Relaxed structures from a DFT study of the 180° domain wall on (11-20) in wurtzite Al0.958Sc0.042N

They can include metastable forms and reference structures, such as a clean host or a free molecule. Learned potentials proposed many of the starting structures, and made any amorphous part.

The alloy with the wall at one place (Al115N120Sc5), relaxed in r2SCAN+rVV10:
240
Lattice="9.9677 0 0 0 10.8144 0 -0.0012 2.7019 23.4886" pbc="T T T"
N 2.815 2.99 0.817
Al 4.731 2.995 0.828
N 7.793 2.978 0.817
Al 9.71 2.989 0.81
N 0.314 4.744 0.799
Al 7.228 4.748 0.834
Al 2.23 4.753 0.825
N 5.316 4.758 0.845
N 2.828 8.405 0.807
Al 4.734 8.405 0.817
N 7.792 8.385 0.817
Al 9.714 8.393 0.779
N 0.313 10.171 0.824
Al 2.236 10.166 0.826
N 5.316 10.167 0.829
Al 7.231 10.158 0.832
N 0.383 7.397 2.208
N 2.83 0.288 2.343
Al 4.718 0.278 2.344
Al 9.703 0.313 2.341
N 0.332 2.096 2.342
Al 2.227 2.079 2.347
Al 7.208 2.072 2.348
Al 4.715 5.67 2.349
Al 9.704 5.652 2.322
Al 2.252 7.459 2.313
N 5.285 7.468 2.35
Al 7.182 7.47 2.34
N 7.805 0.278 2.36
N 5.316 2.067 2.355
N 2.828 5.667 2.356
N 7.81 5.685 2.355
N 2.817 2.975 3.912
Al 4.722 2.975 3.906
N 7.806 2.979 3.901
Al 9.709 2.982 3.912
N 0.326 4.786 3.912
Al 2.228 4.775 3.915
N 5.315 4.773 3.888
Al 7.217 4.778 3.906
N 2.764 8.381 3.914
Al 4.705 8.38 3.911
N 7.695 8.382 3.905
Sc 9.774 8.379 3.912
Al 2.254 10.225 3.916
N 5.279 10.185 3.909
Al 7.184 10.191 3.912
N 0.376 10.341 3.913
N 5.311 2.057 5.447
Al 7.211 2.072 5.447
Al 4.722 5.657 5.437
N 0.331 2.102 5.481
Al 2.229 2.081 5.474
N 2.824 5.658 5.48
N 7.81 5.689 5.456
Al 9.708 5.652 5.496
Al 2.259 7.461 5.513
N 5.275 7.476 5.482
Al 7.184 7.479 5.471
N 2.824 11.097 5.487
Al 4.718 11.093 5.465
N 7.804 11.091 5.459
Al 9.709 11.128 5.482
N 0.382 7.402 5.613
N 5.362 4.695 6.9
Al 4.724 2.945 7.002
N 2.82 2.974 7.036
N 7.809 2.956 6.996
Al 9.701 2.961 7.042
Al 2.198 4.765 7.036
Al 7.24 4.754 6.992
Al 4.72 8.433 7.027
N 7.81 8.4 7.002
N 0.325 10.191 7.032
Al 2.229 10.194 7.039
N 5.316 10.22 7.02
Al 7.217 10.197 7.019
N 0.295 4.752 7.057
N 2.823 8.396 7.054
Al 9.709 8.384 7.066
N 0.341 2.058 8.589
Al 2.234 2.068 8.592
N 5.302 2.084 8.597
Al 7.213 2.081 8.551
N 2.713 5.681 8.599
Sc 4.788 5.682 8.593
N 7.748 5.701 8.572
Al 9.692 5.685 8.605
N 0.303 7.49 8.625
Al 2.202 7.494 8.606
Al 7.234 7.526 8.565
N 5.357 7.645 8.591
N 2.826 11.085 8.602
Al 4.729 11.092 8.599
N 7.797 11.086 8.59
Al 9.705 11.082 8.6
N 7.864 3.041 10.011
Al 9.733 2.984 10.13
N 7.813 8.368 10.127
Al 7.216 10.156 10.142
N 2.779 2.978 10.162
Al 4.684 2.951 10.178
N 0.302 4.792 10.177
Al 2.195 4.783 10.171
Al 7.242 4.787 10.16
N 2.818 8.381 10.165
Al 4.72 8.422 10.163
Al 9.705 8.384 10.175
N 0.336 10.18 10.152
Al 2.228 10.18 10.155
N 5.307 10.214 10.178
N 5.359 4.694 10.293
N 0.284 2.073 11.73
Al 2.207 2.066 11.736
N 5.185 2.051 11.745
Sc 7.256 2.082 11.716
N 2.819 5.678 11.725
N 7.804 5.674 11.746
N 0.342 7.474 11.725
Al 2.235 7.476 11.73
N 5.313 7.47 11.701
Al 7.212 7.476 11.676
N 7.859 10.965 11.7
N 2.786 11.074 11.729
Al 4.679 11.075 11.74
Al 9.731 11.056 11.728
Al 4.715 5.668 11.758
Al 9.702 5.682 11.751
N 7.817 8.428 13.141
Al 4.75 8.398 13.242
Al 9.722 8.401 13.248
Al 7.225 10.162 13.244
N 2.761 2.974 13.288
Al 4.676 2.988 13.276
Al 9.742 3.009 13.308
Al 7.188 4.745 13.287
N 0.338 4.782 13.282
Al 2.246 4.763 13.271
N 5.26 4.754 13.287
N 2.838 8.38 13.268
Al 2.242 10.149 13.274
N 0.335 10.167 13.277
N 5.303 10.175 13.267
N 7.843 3.039 13.395
Al 2.89 2.043 14.931
N 9.839 2.047 14.936
N 4.814 2.058 14.913
Al 5.358 5.643 14.939
Al 0.437 5.706 14.925
N 2.372 5.688 14.921
Al 2.935 7.464 14.914
N 4.914 7.476 14.887
Sc 7.746 7.472 14.929
N 9.864 7.483 14.894
Al 0.425 11.09 14.922
N 2.343 11.082 14.914
Al 5.399 11.105 14.913
N 7.325 11.084 14.913
Al 7.921 2.047 14.967
N 7.254 5.534 14.957
Al 5.415 2.962 16.447
Al 0.439 8.389 16.439
N 2.337 8.392 16.442
N 7.312 2.943 16.499
Al 0.434 2.971 16.464
N 2.321 2.971 16.463
N 4.798 4.733 16.467
Al 7.908 4.728 16.478
Al 2.913 4.76 16.464
N 9.806 4.767 16.453
Al 5.38 8.404 16.47
Al 2.919 10.191 16.455
N 4.81 10.202 16.463
Al 7.898 10.217 16.495
N 9.798 10.181 16.46
N 7.251 8.478 16.637
N 4.751 7.389 17.898
Al 2.918 2.079 18.022
N 4.816 2.103 18.014
N 9.806 2.079 18.028
Al 5.407 5.643 18
Al 0.418 5.665 18.02
N 2.309 5.655 18.021
N 7.32 5.679 18.024
Al 2.88 7.452 17.994
N 9.838 7.477 18.009
Al 0.426 11.095 18.012
N 2.318 11.097 18.004
Al 5.41 11.134 18.016
Al 7.906 2.08 18.056
Al 7.933 7.485 18.066
N 7.316 11.113 18.051
Al 0.429 2.977 19.581
N 2.331 2.974 19.582
Al 5.404 2.982 19.583
N 7.308 2.985 19.599
Al 2.917 4.775 19.581
N 4.823 4.785 19.587
Al 7.897 4.779 19.589
N 9.798 4.774 19.58
Al 0.438 8.382 19.579
N 2.377 8.382 19.582
Sc 5.348 8.377 19.586
N 7.425 8.381 19.629
Al 2.892 10.224 19.573
Al 7.93 10.193 19.588
N 9.834 10.19 19.57
N 4.771 10.338 19.577
Al 0.43 5.666 21.143
N 2.317 5.663 21.142
N 7.31 5.681 21.148
N 9.835 7.465 21.143
Al 0.429 11.095 21.132
N 2.317 11.103 21.144
Al 5.412 11.128 21.149
N 7.307 11.097 21.136
Al 2.921 12.893 21.147
Al 7.906 12.889 21.148
N 9.799 12.885 21.134
Al 5.411 5.649 21.178
Al 2.892 7.457 21.181
Al 7.94 7.467 21.176
N 4.816 12.91 21.153
N 4.762 7.394 21.283
N 9.792 10.172 22.635
Al 0.414 2.99 22.667
N 2.328 2.983 22.677
Al 5.41 2.987 22.686
N 7.327 2.976 22.683
Al 2.913 4.747 22.675
N 4.83 4.739 22.699
Al 7.891 4.746 22.672
N 9.805 4.755 22.668
Al 0.416 8.41 22.672
N 2.323 8.41 22.688
Al 5.399 8.391 22.711
N 7.322 8.385 22.688
Al 2.915 10.17 22.661
N 4.837 10.171 22.665
Al 7.878 10.159 22.66
